Relaxed point defects in Ba2La3Si3O12F (P63/m)

Each is one defect in a periodic cell, named by the atoms that it adds and removes. Nearby atoms may have rearranged, and its site needn't be the most stable one. Unless it was free, the lattice is the bulk crystal's, which may come from another functional.

Ba in place of one O atom (Ba9F4La12O47Si12, charge +3, atomic moments summing to 0.4 μB), relaxed in r2SCAN:
84
Lattice="4.9683 -8.6054 0 -4.9683 -8.6054 0 0 0 -14.7902" pbc="T T T"
Ba 0.1 -5.722 -14.753
O 0.743 -14.603 -14.15
O 2.322 -9.317 -14.15
O -1.676 -12.689 -13.001
O 1.889 -12.401 -13.018
O -0.163 -9.405 -13.046
Si 1.686 -14.024 -12.93
Si 1.353 -8.783 -12.928
O 1.316 -7.162 -12.875
O -1.831 -6.15 -12.918
O 0.603 -3.891 -12.895
Si -2.965 -11.718 -12.85
La -2.256 -8.487 -12.672
La -1.316 -2.354 -12.673
La 3.619 -6.364 -12.635
F -4.895 -8.682 -12.359
O 0.809 -14.361 -11.583
O -2.793 -10.678 -11.625
O 2.068 -9.411 -11.584
Ba 0.044 -11.471 -11.073
Ba 0.016 -5.756 -10.947
O -1.989 -7.801 -10.486
O 2.833 -6.468 -10.468
O -0.764 -2.956 -10.481
O -1.264 -10.062 -9.257
La 1.203 -15.022 -9.161
O -0.574 -13.298 -9.238
O 1.892 -11.093 -9.232
La -3.651 -10.732 -9.162
La 2.488 -8.689 -9.164
F -4.954 -8.612 -9.2
Si -1.221 -8.453 -9.172
Si 2.981 -5.466 -9.159
O 1.706 -4.454 -9.168
Si -1.698 -3.323 -9.166
O 0.29 -7.854 -9.145
O -1.935 -4.932 -9.147
O -2.114 -7.896 -7.92
O 2.919 -6.51 -7.901
O -0.766 -2.837 -7.911
Ba 0.015 -11.487 -7.394
Ba 0.015 -5.753 -7.371
O -2.886 -10.736 -6.891
O 2.125 -9.358 -6.853
O 0.805 -14.426 -6.839
Si 1.734 -13.929 -5.587
O -1.665 -12.783 -5.629
O 1.962 -12.318 -5.621
Si -2.943 -11.781 -5.636
O -0.275 -9.391 -5.62
Si 1.237 -8.791 -5.601
La -2.468 -8.543 -5.596
La 3.664 -6.506 -5.572
La -1.19 -2.219 -5.59
F 0.008 -0.035 -5.616
O 1.273 -7.181 -5.525
O -1.85 -6.154 -5.509
O 0.613 -3.944 -5.533
O 0.804 -14.293 -4.272
O -2.789 -10.761 -4.343
O 2.014 -9.425 -4.288
Ba 0.011 -11.512 -3.806
Ba 0.005 -5.757 -3.671
O 2.793 -6.493 -3.189
O -0.758 -2.976 -3.206
O -2.104 -7.902 -3.131
F 4.928 -8.638 -2.528
La -3.608 -10.879 -2.222
La 1.35 -14.864 -2.073
La 2.201 -8.656 -2.098
O -0.529 -13.366 -1.887
O 1.916 -11.06 -1.877
Si 3.034 -5.565 -1.854
O -1.308 -10.158 -1.836
Si -1.406 -8.537 -1.787
Si -1.623 -3.215 -1.829
O 0.079 -7.861 -1.652
O -1.847 -4.835 -1.666
O 1.775 -4.516 -1.742
O -2.444 -8.129 -0.563
O 3.02 -6.668 -0.622
O -0.652 -2.598 -0.637
Ba 4.848 -8.552 -0.051
Ba 0.084 -11.544 -0.035

Ba in place of one O atom (Ba9F4La12O47Si12, charge +1, atomic moments summing to 0.6 μB), relaxed in r2SCAN:
84
Lattice="4.9683 -8.6054 0 -4.9683 -8.6054 0 0 0 -14.7902" pbc="T T T"
Ba -4.899 -8.656 -14.742
Ba 0.037 -5.728 -14.746
O 0.771 -14.56 -14.171
O 2.303 -9.32 -14.167
O -1.725 -12.668 -13.019
O 1.929 -12.385 -13.038
Si -3.006 -11.577 -13.028
O -0.163 -9.41 -13.025
Si 1.702 -14.004 -12.93
Si 1.356 -8.79 -12.928
O 1.297 -7.171 -12.889
O -1.842 -6.174 -12.884
O 0.598 -3.906 -12.894
La 3.613 -6.336 -12.757
La -2.283 -8.565 -12.66
La -1.243 -2.324 -12.718
F -0.004 -17.142 -12.195
O 0.805 -14.292 -11.584
O -2.806 -10.73 -11.58
O 2.056 -9.415 -11.579
Ba 0.008 -11.506 -11.116
Ba 0.046 -5.725 -10.988
O -2.013 -7.823 -10.465
O 2.846 -6.494 -10.469
O -0.763 -2.938 -10.464
La 1.198 -15.028 -9.21
O -0.58 -13.306 -9.226
O 1.88 -11.106 -9.229
La -3.637 -10.753 -9.223
O -1.238 -10.06 -9.239
La 2.493 -8.693 -9.212
Si -1.215 -8.45 -9.164
O 0.296 -7.846 -9.155
Si 2.981 -5.492 -9.171
O -1.938 -4.939 -9.162
O 1.707 -4.476 -9.154
Si -1.703 -3.326 -9.168
F -4.943 -8.625 -9.129
O -2.087 -7.883 -7.901
O 2.924 -6.522 -7.897
O -0.779 -2.865 -7.897
Ba 0.012 -11.491 -7.388
Ba 0.013 -5.752 -7.387
O 0.805 -14.415 -6.854
O -2.875 -10.742 -6.892
O 2.129 -9.359 -6.849
Si 1.722 -13.931 -5.585
O -1.669 -12.782 -5.608
O 1.951 -12.317 -5.609
Si -2.944 -11.769 -5.621
O -0.26 -9.391 -5.603
Si 1.255 -8.791 -5.584
La -2.465 -8.552 -5.581
La 3.669 -6.509 -5.565
La -1.187 -2.221 -5.576
F 0.011 -0.031 -5.611
O 1.274 -7.178 -5.532
O -1.855 -6.145 -5.522
O 0.617 -3.947 -5.535
O 0.789 -14.312 -4.281
O -2.806 -10.747 -4.333
O 2.042 -9.403 -4.272
Ba 0.005 -11.5 -3.783
Ba -0.002 -5.773 -3.657
O -2.069 -7.872 -3.163
O 2.827 -6.517 -3.181
O -0.795 -2.987 -3.224
F -0.03 -0.078 -2.512
La -3.632 -10.894 -2.136
La 1.283 -14.922 -2.017
La 2.306 -8.677 -2.008
O -0.574 -13.335 -1.884
O 1.875 -11.085 -1.889
O -1.305 -10.117 -1.853
Si -1.668 -3.25 -1.854
Si -1.355 -8.496 -1.818
Si 3.011 -5.572 -1.846
O 1.721 -4.563 -1.771
O 0.157 -7.866 -1.729
O -1.885 -4.869 -1.719
O -0.714 -2.653 -0.654
O -2.307 -7.983 -0.578
O 3.004 -6.648 -0.6
Ba 0.03 -11.533 -0.001

Ba in place of one O atom (Ba9F4La12O47Si12, charge -3, atomic moments summing to 1.6 μB), relaxed in r2SCAN:
84
Lattice="4.9683 -8.6054 0 -4.9683 -8.6054 0 0 0 -14.7902" pbc="T T T"
Ba -0.049 -5.638 -14.773
Ba -0.059 -11.56 -14.749
O 0.765 -14.402 -14.156
O 2.359 -9.225 -14.082
O -0.142 -9.463 -12.968
La 3.617 -6.461 -13.006
Si 1.673 -13.965 -12.861
O 1.862 -12.337 -12.854
Si -2.93 -11.605 -12.918
Si 1.34 -8.783 -12.875
O 1.216 -7.17 -12.851
O -1.689 -12.761 -12.849
O -1.858 -6.107 -12.831
O 0.639 -3.899 -12.812
La -2.319 -8.581 -12.711
La -1.242 -2.328 -12.677
F -0.048 -17.109 -12.377
O 0.788 -14.372 -11.542
O 2.04 -9.385 -11.508
O -2.741 -10.792 -11.425
Ba -0.014 -11.536 -11.066
Ba 0.074 -5.733 -10.988
O 2.869 -6.517 -10.494
O -2.009 -7.846 -10.432
O -0.725 -2.962 -10.399
F 0.044 -0.076 -9.34
La 1.186 -15.068 -9.178
O -0.577 -13.318 -9.187
O 1.917 -11.133 -9.175
La -3.592 -10.78 -9.184
O -1.156 -10.047 -9.158
La 2.506 -8.683 -9.185
Si 3.001 -5.542 -9.179
Si -1.203 -8.437 -9.126
O 0.292 -7.786 -9.096
O -1.919 -4.966 -9.123
O 1.714 -4.535 -9.115
Si -1.668 -3.354 -9.112
O -2.117 -7.902 -7.881
O 2.984 -6.609 -7.933
O -0.736 -2.914 -7.84
Ba 0.073 -11.526 -7.316
Ba 0.036 -5.718 -7.296
O 0.864 -14.355 -6.859
O -2.812 -10.84 -6.912
O 2.09 -9.337 -6.85
F -4.946 -8.586 -6.411
O -1.669 -12.998 -5.823
Si 1.759 -13.931 -5.557
O 2.071 -12.331 -5.586
Si -2.818 -11.87 -5.638
O -0.256 -9.36 -5.595
Si 1.25 -8.763 -5.561
La -2.547 -8.652 -5.546
O 1.286 -7.147 -5.512
La 3.744 -6.64 -5.459
O -1.86 -6.214 -5.485
La -1.107 -2.082 -5.505
O 0.684 -3.898 -5.388
O -2.272 -10.94 -4.41
O 0.786 -14.264 -4.278
O 2.074 -9.356 -4.271
Ba 0.179 -11.498 -3.683
F 4.723 -8.229 -3.711
Ba -0.073 -5.74 -3.593
O -2.198 -8.016 -3.081
O 2.72 -6.382 -3.13
O -0.929 -2.933 -3.098
La -3.704 -10.543 -2.646
La 1.061 -15.124 -1.961
O 1.603 -4.275 -1.996
O -0.654 -13.286 -1.863
La 2.501 -8.528 -1.902
Si 2.827 -5.331 -1.863
O -1.276 -10.115 -1.8
Si -1.316 -8.502 -1.755
O 0.173 -7.824 -1.807
O -2.128 -4.902 -1.829
O 1.843 -10.962 -1.737
Si -1.793 -3.293 -1.736
O 2.573 -6.232 -0.513
O -2.11 -7.926 -0.432
O -0.951 -3.056 -0.358
Ba 0.428 -0.791 -0.074

Ba in place of one La atom (Ba9F4La11O48Si12, charge -1), relaxed in r2SCAN:
84
Lattice="4.9683 -8.6054 0 -4.9683 -8.6054 0 0 0 -14.7902" pbc="T T T"
Ba -0.069 -11.437 -14.767
O -2.921 -10.853 -14.287
O 0.796 -14.373 -14.234
O 2.152 -9.347 -14.249
Si 1.681 -13.852 -12.943
O -1.698 -12.792 -12.944
O 1.772 -12.217 -12.946
Si -2.998 -11.793 -12.945
O -0.171 -9.456 -12.943
Si 1.304 -8.804 -12.941
F 4.755 -8.679 -12.933
Ba -2.563 -8.459 -12.944
O 1.28 -7.177 -12.942
La 3.657 -6.492 -12.943
O -1.803 -5.857 -12.942
O 0.568 -3.997 -12.943
La -1.234 -2.286 -12.945
O 0.797 -14.366 -11.648
O -2.919 -10.854 -11.603
O 2.151 -9.349 -11.634
Ba -0.066 -11.438 -11.119
Ba -0.005 -5.781 -11.058
O 2.903 -6.518 -10.522
O -0.802 -2.87 -10.531
O -2.071 -7.73 -10.409
La -3.659 -10.784 -9.281
La 2.489 -8.685 -9.26
La 1.215 -14.996 -9.24
O -0.594 -13.282 -9.234
O 1.847 -11.078 -9.237
O -1.317 -10.027 -9.217
F -4.926 -8.615 -9.249
Si -1.263 -8.41 -9.167
O 0.283 -7.873 -9.168
Si 2.987 -5.507 -9.229
O -1.94 -4.891 -9.192
O 1.692 -4.511 -9.21
Si -1.717 -3.277 -9.229
O -2.059 -7.833 -7.851
O 2.925 -6.524 -7.937
O -0.791 -2.818 -7.948
Ba -0.012 -11.466 -7.371
Ba 0.008 -5.74 -7.41
O 0.781 -14.349 -6.837
O -2.889 -10.713 -6.845
O 2.132 -9.354 -6.837
La 3.671 -6.461 -5.55
La -1.197 -2.197 -5.552
Si 1.705 -13.912 -5.549
O -1.704 -12.74 -5.548
O 1.928 -12.291 -5.55
Si -2.981 -11.717 -5.548
O -0.225 -9.38 -5.549
Si 1.293 -8.774 -5.547
F -4.962 -8.599 -5.543
La -2.45 -8.541 -5.548
O 1.291 -7.155 -5.548
O -1.857 -6.098 -5.548
O 0.584 -3.921 -5.549
O 0.781 -14.343 -4.258
O -2.89 -10.713 -4.252
O 2.131 -9.355 -4.257
Ba -0.012 -11.464 -3.725
Ba 0.006 -5.74 -3.685
O -2.057 -7.832 -3.247
O 2.924 -6.523 -3.16
O -0.794 -2.827 -3.153
La 1.213 -14.995 -1.86
O -0.595 -13.281 -1.862
O 1.846 -11.078 -1.859
O -1.318 -10.026 -1.879
F -4.928 -8.615 -1.872
Si -1.263 -8.409 -1.93
O 0.283 -7.871 -1.924
Si 2.987 -5.508 -1.867
O -1.941 -4.892 -1.898
O 1.691 -4.512 -1.886
Si -1.718 -3.278 -1.868
La -3.661 -10.785 -1.822
La 2.487 -8.684 -1.835
O -2.074 -7.731 -0.69
O 2.904 -6.519 -0.574
O -0.801 -2.865 -0.57
Ba -0.006 -5.779 -0.037

La in place of one F atom (Ba8F3La13O48Si12, charge +2, atomic moments summing to 1 μB), loosely relaxed in r2SCAN:
84
Lattice="4.9683 -8.6054 0 -4.9683 -8.6054 0 0 0 -14.7902" pbc="T T T"
La -4.942 -8.618 -14.703
Ba -0.013 -5.74 -14.734
O 0.707 -14.619 -14.179
O 2.416 -9.255 -14.18
O -3.343 -10.419 -14.056
O -1.741 -12.509 -13.171
O 1.855 -12.407 -13.076
O -0.09 -9.427 -13.13
Si 1.408 -8.775 -12.96
Si 1.636 -14.029 -12.944
Si -3.076 -11.598 -12.914
O 1.301 -7.159 -12.9
O -1.888 -6.154 -12.89
O 0.593 -3.954 -12.855
La -2.202 -8.54 -12.716
La 3.523 -6.184 -12.749
La -1.303 -2.391 -12.736
O 0.72 -14.292 -11.609
O -2.816 -10.72 -11.559
O 2.071 -9.425 -11.607
Ba 0.009 -11.45 -11.11
Ba -0.012 -5.742 -10.951
O -2.032 -7.797 -10.468
O 2.801 -6.436 -10.506
O -0.778 -2.927 -10.481
O -0.599 -13.271 -9.257
La 1.178 -15.008 -9.196
O 1.868 -11.07 -9.243
La -3.655 -10.737 -9.185
O -1.269 -10.046 -9.234
La 2.47 -8.669 -9.207
Si -1.248 -8.435 -9.163
Si 2.964 -5.459 -9.184
O -1.967 -4.91 -9.167
Si -1.719 -3.3 -9.18
F 0.002 -0.003 -9.204
O 0.269 -7.838 -9.148
O 1.68 -4.458 -9.142
O -2.128 -7.873 -7.902
O 2.944 -6.515 -7.931
O -0.793 -2.838 -7.909
Ba 0.008 -11.475 -7.397
Ba -0.01 -5.734 -7.375
O 0.796 -14.387 -6.856
O -2.917 -10.708 -6.85
O 2.136 -9.333 -6.859
Si 1.718 -13.914 -5.586
O -1.678 -12.762 -5.617
O 1.955 -12.302 -5.604
Si -2.961 -11.759 -5.595
O -0.257 -9.368 -5.612
Si 1.261 -8.769 -5.593
La -2.465 -8.539 -5.571
La 3.66 -6.484 -5.577
La -1.188 -2.203 -5.58
F -4.959 -8.613 -5.538
O 1.279 -7.154 -5.538
O -1.865 -6.136 -5.513
O 0.602 -3.942 -5.519
O 0.779 -14.291 -4.284
O -2.809 -10.766 -4.283
O 2.052 -9.385 -4.286
Ba 0.006 -11.465 -3.806
Ba 0.004 -5.773 -3.653
O -2.062 -7.836 -3.154
O 2.809 -6.49 -3.162
O -0.739 -2.944 -3.19
F -0.002 -17.182 -2.333
La -3.585 -10.934 -2.08
La 1.289 -14.881 -2.037
La 2.319 -8.656 -2.012
O -0.567 -13.3 -1.901
O 1.89 -11.051 -1.919
O -1.331 -10.096 -1.839
Si -1.386 -8.475 -1.801
Si 3.044 -5.572 -1.824
Si -1.65 -3.2 -1.848
O -1.873 -4.816 -1.683
O 1.74 -4.586 -1.664
O 0.123 -7.854 -1.649
O -2.41 -7.99 -0.59
O 3.153 -6.681 -0.598
O -0.724 -2.561 -0.633
Ba 0.077 -11.491 -0.066

La in place of one F atom (Ba8F3La13O48Si12, charge +4), loosely relaxed in r2SCAN:
84
Lattice="4.9683 -8.6054 0 -4.9683 -8.6054 0 0 0 -14.7902" pbc="T T T"
Ba -0.003 -5.731 -14.764
La 4.963 -8.596 -14.695
O 0.665 -15.04 -13.976
O -3.449 -10.26 -13.958
O 2.751 -9.113 -13.989
O 1.703 -12.565 -13.194
O -1.79 -12.385 -13.202
O 0.1 -9.465 -13.187
Si 1.585 -14.171 -12.885
Si -3.129 -11.497 -12.88
Si 1.546 -8.752 -12.89
O 1.295 -7.155 -12.868
O -1.878 -6.156 -12.862
O 0.587 -3.914 -12.854
La -1.964 -8.545 -12.738
La 3.407 -6.028 -12.737
La -1.438 -2.628 -12.742
O 0.674 -14.341 -11.55
O 2.163 -9.447 -11.556
O -2.819 -10.629 -11.543
Ba 0.003 -11.471 -11.079
Ba -0.003 -5.742 -10.895
O -1.967 -7.811 -10.535
O 2.777 -6.401 -10.537
O -0.814 -2.999 -10.537
F -4.967 -8.605 -9.422
O -0.596 -13.271 -9.262
O 1.855 -11.086 -9.261
O -1.262 -10.061 -9.26
La 1.174 -15.016 -9.167
La -3.659 -10.723 -9.168
La 2.483 -8.682 -9.168
Si -1.237 -8.451 -9.192
Si 2.966 -5.45 -9.193
Si -1.732 -3.309 -9.192
O 0.276 -7.85 -9.138
O -1.966 -4.92 -9.135
O 1.686 -4.445 -9.137
O -2.161 -7.9 -7.956
O 2.955 -6.525 -7.957
O -0.794 -2.782 -7.957
Ba -0.001 -11.473 -7.4
Ba 0.001 -5.738 -7.367
O 0.792 -14.4 -6.854
O -2.931 -10.696 -6.852
O 2.143 -9.323 -6.851
Si 1.727 -13.902 -5.608
O -1.688 -12.76 -5.624
O 1.96 -12.293 -5.626
Si -2.966 -11.754 -5.605
O -0.268 -9.366 -5.626
Si 1.243 -8.764 -5.605
La -2.468 -8.537 -5.609
La 3.659 -6.473 -5.609
La -1.189 -2.199 -5.606
F -4.967 -8.604 -5.473
O 1.279 -7.153 -5.516
O -1.864 -6.135 -5.518
O 0.589 -3.924 -5.517
O 0.784 -14.258 -4.295
O -2.802 -10.762 -4.29
O 2.019 -9.402 -4.291
Ba 0.002 -11.473 -3.83
Ba -0.001 -5.737 -3.681
O -2.079 -7.825 -3.167
O 2.846 -6.495 -3.165
O -0.763 -2.901 -3.167
F -0.003 -0.004 -2.191
La 1.336 -14.852 -2.147
La -3.593 -10.95 -2.139
La 2.247 -8.625 -2.137
O -0.521 -13.348 -1.859
O 1.891 -10.986 -1.862
O -1.364 -10.086 -1.854
Si -1.405 -8.467 -1.818
Si 3.065 -5.586 -1.819
Si -1.66 -3.163 -1.82
O 0.108 -7.851 -1.658
O -1.895 -4.781 -1.664
O 1.776 -4.583 -1.66
O -2.408 -7.969 -0.595
O 3.134 -6.7 -0.592
O -0.726 -2.558 -0.592
Ba 0.012 -11.475 -0.13

La in place of one F atom (Ba8F3La13O48Si12, charge -2), loosely relaxed in r2SCAN:
84
Lattice="4.9683 -8.6054 0 -4.9683 -8.6054 0 0 0 -14.7902" pbc="T T T"
La 4.962 -8.596 -14.709
Ba -0.002 -5.745 -14.734
O 0.762 -14.54 -14.188
O -3.047 -10.597 -14.19
O 2.281 -9.288 -14.183
O -1.651 -12.635 -13.09
O 1.832 -12.321 -13.086
O -0.183 -9.455 -13.1
Si 1.653 -13.938 -12.945
Si -2.96 -11.67 -12.948
Si 1.31 -8.813 -12.946
O 1.232 -7.196 -12.863
O -1.873 -6.068 -12.86
O 0.652 -3.95 -12.862
La -2.383 -8.518 -12.778
La 3.604 -6.408 -12.782
La -1.216 -2.285 -12.783
O 0.768 -14.195 -11.582
O -2.735 -10.775 -11.586
O 1.959 -9.452 -11.576
Ba 0 -11.473 -11.137
Ba 0.001 -5.738 -11.005
O -2.048 -7.803 -10.442
O 2.817 -6.487 -10.438
O -0.764 -2.918 -10.437
La 1.153 -15.062 -9.286
La -3.682 -10.679 -9.286
La 2.528 -8.686 -9.288
O -0.614 -13.285 -9.225
O 1.873 -11.104 -9.22
O -1.262 -10.037 -9.222
Si -1.224 -8.425 -9.163
O 0.297 -7.839 -9.169
Si 2.939 -5.454 -9.166
O -1.965 -4.945 -9.178
O 1.672 -4.428 -9.181
Si -1.716 -3.334 -9.163
F -0.001 -0.001 -8.647
O -2.052 -7.848 -7.874
O 2.848 -6.45 -7.87
O -0.804 -2.912 -7.87
Ba -0.003 -11.475 -7.41
Ba 0.002 -5.735 -7.376
O 0.791 -14.367 -6.893
O -2.903 -10.712 -6.893
O 2.113 -9.342 -6.891
Si 1.693 -13.911 -5.603
O -1.677 -12.733 -5.602
O 1.929 -12.295 -5.603
Si -2.958 -11.719 -5.602
O -0.254 -9.388 -5.606
Si 1.265 -8.788 -5.604
F 4.967 -8.604 -5.598
La -2.47 -8.531 -5.548
O 1.26 -7.174 -5.532
La 3.654 -6.476 -5.549
O -1.874 -6.109 -5.532
O 0.616 -3.927 -5.529
La -1.187 -2.201 -5.549
O 0.74 -14.319 -4.33
O -2.832 -10.689 -4.329
O 2.091 -9.411 -4.328
Ba -0.002 -11.471 -3.758
Ba 0.002 -5.74 -3.634
O -2.023 -7.807 -3.178
O 2.807 -6.453 -3.181
O -0.783 -2.947 -3.179
F 0 0 -2.61
La 1.205 -14.982 -1.954
La -3.64 -10.773 -1.957
La 2.437 -8.676 -1.961
O -0.621 -13.273 -1.903
O 1.871 -11.107 -1.902
O -1.258 -10.037 -1.899
Si -1.304 -8.42 -1.827
Si 2.976 -5.526 -1.828
Si -1.671 -3.266 -1.827
O 0.201 -7.793 -1.73
O -1.87 -4.884 -1.727
O 1.67 -4.551 -1.721
O -2.232 -7.907 -0.572
O 3.017 -6.591 -0.575
O -0.768 -2.706 -0.572
Ba 0 -11.472 -0.048

La in place of one F atom (Ba8F3La13O48Si12, charge -4), loosely relaxed in r2SCAN:
84
Lattice="4.9683 -8.6054 0 -4.9683 -8.6054 0 0 0 -14.7902" pbc="T T T"
Ba 0.003 -11.502 -14.748
O -2.67 -10.913 -14.302
O 1.949 -9.315 -14.267
O 0.713 -14.284 -14.176
La -0.223 -16.82 -13.991
La -2.577 -8.623 -13.13
La -1.186 -2.098 -13.109
O 1.967 -12.269 -12.982
Si 1.681 -13.88 -12.905
Si -2.911 -11.721 -12.905
O -0.311 -9.372 -12.928
Si 1.204 -8.764 -12.909
O -1.907 -6.112 -12.926
O 0.704 -3.993 -12.89
O -1.555 -12.625 -12.802
O 1.207 -7.145 -12.826
La 3.551 -6.264 -12.504
O -2.806 -10.745 -11.588
O 1.914 -9.407 -11.568
O 0.855 -14.071 -11.482
Ba 0.038 -11.382 -11.094
Ba -0.122 -5.717 -11.064
O -0.787 -2.866 -10.455
O -2.138 -7.815 -10.421
O 2.78 -6.533 -10.273
La -3.69 -10.674 -9.351
La 1.172 -15.025 -9.282
La 2.47 -8.716 -9.283
O -0.66 -13.268 -9.175
O 1.865 -11.108 -9.168
O -1.279 -10.032 -9.179
Si -1.273 -8.415 -9.169
O 0.253 -7.828 -9.192
O -1.944 -4.919 -9.153
O 1.627 -4.421 -9.166
Si -1.699 -3.304 -9.17
Si 2.898 -5.434 -9.063
F 4.934 -8.58 -8.806
O -0.794 -2.876 -7.87
O -2.057 -7.841 -7.845
O 2.794 -6.38 -7.74
Ba -0.008 -5.757 -7.378
Ba -0.021 -11.48 -7.343
O 0.798 -14.329 -6.865
O -2.856 -10.743 -6.86
O 2.058 -9.381 -6.873
F -0.01 -0.017 -5.832
Si 1.704 -13.931 -5.554
Si 1.255 -8.818 -5.558
O -1.671 -12.738 -5.499
O 1.936 -12.311 -5.523
Si -2.956 -11.724 -5.549
O -0.259 -9.428 -5.519
La -2.496 -8.561 -5.496
O 1.247 -7.206 -5.516
La 3.675 -6.503 -5.478
O -1.857 -6.121 -5.528
O 0.62 -3.946 -5.541
La -1.165 -2.203 -5.516
O 0.769 -14.413 -4.297
O -2.907 -10.686 -4.282
O 2.143 -9.42 -4.313
Ba -0.001 -11.52 -3.656
Ba 0.054 -5.748 -3.652
O -2.018 -7.9 -3.203
O 2.864 -6.468 -3.195
O -0.807 -2.911 -3.169
F -0.009 -17.191 -3.027
O 0.403 -7.937 -2.074
O -2.004 -5.018 -2.025
O -0.552 -13.359 -1.861
O -1.255 -10.059 -1.855
La 2.616 -8.745 -1.939
Si -1.135 -8.45 -1.923
Si -1.704 -3.427 -1.887
O 1.911 -11.142 -1.828
La -3.753 -6.611 -1.83
Si 2.994 -5.525 -1.846
O 1.726 -4.505 -1.824
La -3.736 -10.674 -1.741
O -1.761 -7.689 -0.63
O 2.911 -6.593 -0.599
O -0.739 -3.234 -0.59
Ba 0.06 -5.803 -0.009

La in place of one F atom (Ba8F3La13O48Si12, charge +3, atomic moments summing to 0.4 μB), loosely relaxed in r2SCAN:
84
Lattice="4.9683 -8.6054 0 -4.9683 -8.6054 0 0 0 -14.7902" pbc="T T T"
Ba 0.021 -5.713 -14.728
La 0.015 -0.052 -14.707
O 0.698 -14.759 -14.159
O 2.625 -9.134 -14.067
O -3.386 -10.367 -13.999
O -1.783 -12.521 -13.202
O -0.003 -9.451 -13.197
O 1.862 -12.471 -13.136
Si 1.633 -14.093 -12.957
Si -3.09 -11.584 -12.895
Si 1.462 -8.76 -12.93
O 1.279 -7.155 -12.87
O -1.883 -6.205 -12.904
O 0.566 -3.922 -12.839
La -2.1 -8.571 -12.691
La 3.51 -6.192 -12.742
La -1.34 -2.455 -12.682
O 0.716 -14.296 -11.618
O 2.07 -9.445 -11.576
O -2.766 -10.723 -11.547
Ba 0.018 -11.488 -11.104
Ba -0.006 -5.745 -10.924
O -1.993 -7.809 -10.49
O 2.799 -6.435 -10.511
O -0.784 -2.96 -10.479
O -0.589 -13.283 -9.261
La 1.177 -15.022 -9.195
O 1.869 -11.081 -9.242
La -3.645 -10.735 -9.174
O -1.251 -10.055 -9.248
La 2.476 -8.676 -9.187
Si -1.233 -8.445 -9.166
Si 2.97 -5.462 -9.187
O -1.97 -4.923 -9.151
Si -1.723 -3.313 -9.165
F 0.004 -0.013 -9.229
O 0.277 -7.837 -9.129
O 1.691 -4.455 -9.14
O -2.143 -7.892 -7.923
O 2.951 -6.519 -7.935
O -0.789 -2.834 -7.909
Ba 0.003 -11.481 -7.402
Ba -0.003 -5.727 -7.372
O 0.797 -14.404 -6.86
O -2.921 -10.705 -6.859
O 2.143 -9.322 -6.854
Si 1.721 -13.91 -5.602
O -1.683 -12.763 -5.626
O 1.956 -12.298 -5.622
Si -2.96 -11.756 -5.606
O -0.267 -9.367 -5.63
Si 1.244 -8.76 -5.605
La -2.47 -8.533 -5.598
La 3.658 -6.482 -5.598
La -1.192 -2.198 -5.596
O 1.267 -7.148 -5.533
O -1.863 -6.133 -5.518
O 0.598 -3.927 -5.513
F 0.004 -0.006 -5.497
O 0.786 -14.272 -4.29
O -2.795 -10.759 -4.296
O 2.019 -9.382 -4.285
Ba 0.005 -11.467 -3.827
Ba -0.01 -5.739 -3.668
O -2.082 -7.835 -3.158
O 2.782 -6.484 -3.18
O -0.757 -2.913 -3.184
F -0.032 -17.136 -2.237
La 1.329 -14.835 -2.085
La -3.579 -10.925 -2.126
La 2.228 -8.615 -2.084
O -0.554 -13.331 -1.911
O 1.881 -10.996 -1.883
O -1.326 -10.1 -1.844
Si -1.421 -8.482 -1.803
Si 3.04 -5.576 -1.838
Si -1.653 -3.142 -1.83
O 1.756 -4.563 -1.675
O 0.074 -7.831 -1.622
O -1.873 -4.758 -1.637
O -2.497 -8.039 -0.616
O 3.118 -6.694 -0.619
O -0.718 -2.46 -0.64
Ba 0.041 -11.541 -0.085

La in place of one F atom (Ba8F3La13O48Si12, charge +1, atomic moments summing to 0.9 μB), loosely relaxed in r2SCAN:
84
Lattice="4.9683 -8.6054 0 -4.9683 -8.6054 0 0 0 -14.7902" pbc="T T T"
La -4.955 -8.605 -14.737
Ba -0.013 -5.737 -14.742
O 0.738 -14.605 -14.172
O 2.362 -9.267 -14.172
O -3.147 -10.524 -14.146
O -1.697 -12.584 -13.105
O 1.853 -12.385 -13.065
O -0.126 -9.43 -13.086
Si 1.652 -14.007 -12.936
Si -3.023 -11.638 -12.935
Si 1.373 -8.778 -12.946
O 1.275 -7.163 -12.895
O -1.875 -6.139 -12.88
O 0.608 -3.945 -12.874
La -2.266 -8.549 -12.763
La 3.555 -6.279 -12.772
La -1.278 -2.365 -12.773
O 0.746 -14.293 -11.597
O -2.811 -10.726 -11.585
O 2.066 -9.414 -11.599
Ba 0.003 -11.469 -11.11
Ba 0.001 -5.745 -10.973
O -2.053 -7.818 -10.476
O 2.819 -6.473 -10.483
O -0.772 -2.921 -10.48
La 1.186 -15.011 -9.205
O -0.6 -13.283 -9.242
O 1.869 -11.084 -9.239
La -3.658 -10.741 -9.2
O -1.273 -10.052 -9.231
La 2.467 -8.676 -9.207
Si -1.254 -8.438 -9.174
O 0.263 -7.841 -9.163
Si 2.963 -5.473 -9.181
O -1.954 -4.917 -9.172
O 1.684 -4.463 -9.161
Si -1.712 -3.304 -9.182
F 0.001 -0.004 -9.161
O -2.116 -7.868 -7.902
O 2.914 -6.506 -7.909
O -0.792 -2.846 -7.905
Ba 0.002 -11.476 -7.388
Ba -0.004 -5.736 -7.375
O 0.794 -14.369 -6.857
O -2.913 -10.71 -6.851
O 2.114 -9.341 -6.86
Si 1.712 -13.91 -5.579
O -1.687 -12.751 -5.595
O 1.951 -12.297 -5.589
Si -2.967 -11.741 -5.578
O -0.261 -9.372 -5.594
Si 1.255 -8.771 -5.586
La -2.47 -8.538 -5.557
La 3.655 -6.476 -5.561
La -1.187 -2.199 -5.563
F 0 0.001 -5.598
O 1.269 -7.157 -5.527
O -1.867 -6.128 -5.516
O 0.598 -3.931 -5.516
O 0.768 -14.3 -4.287
O -2.829 -10.736 -4.278
O 2.064 -9.386 -4.289
Ba -0.003 -11.468 -3.781
Ba -0.001 -5.742 -3.639
O -2.051 -7.818 -3.164
O 2.804 -6.465 -3.17
O -0.76 -2.931 -3.17
F 4.959 -8.589 -2.449
La 1.266 -14.909 -2.011
La -3.613 -10.854 -1.997
La 2.343 -8.656 -2.008
O -0.58 -13.289 -1.888
O 1.874 -11.054 -1.899
O -1.295 -10.067 -1.865
Si -1.35 -8.448 -1.819
Si 3.018 -5.544 -1.826
Si -1.67 -3.216 -1.833
O 0.159 -7.823 -1.689
O -1.889 -4.834 -1.697
O 1.72 -4.557 -1.678
O -2.333 -7.946 -0.59
O 3.103 -6.651 -0.601
O -0.755 -2.617 -0.595
Ba 0.036 -11.476 -0.052
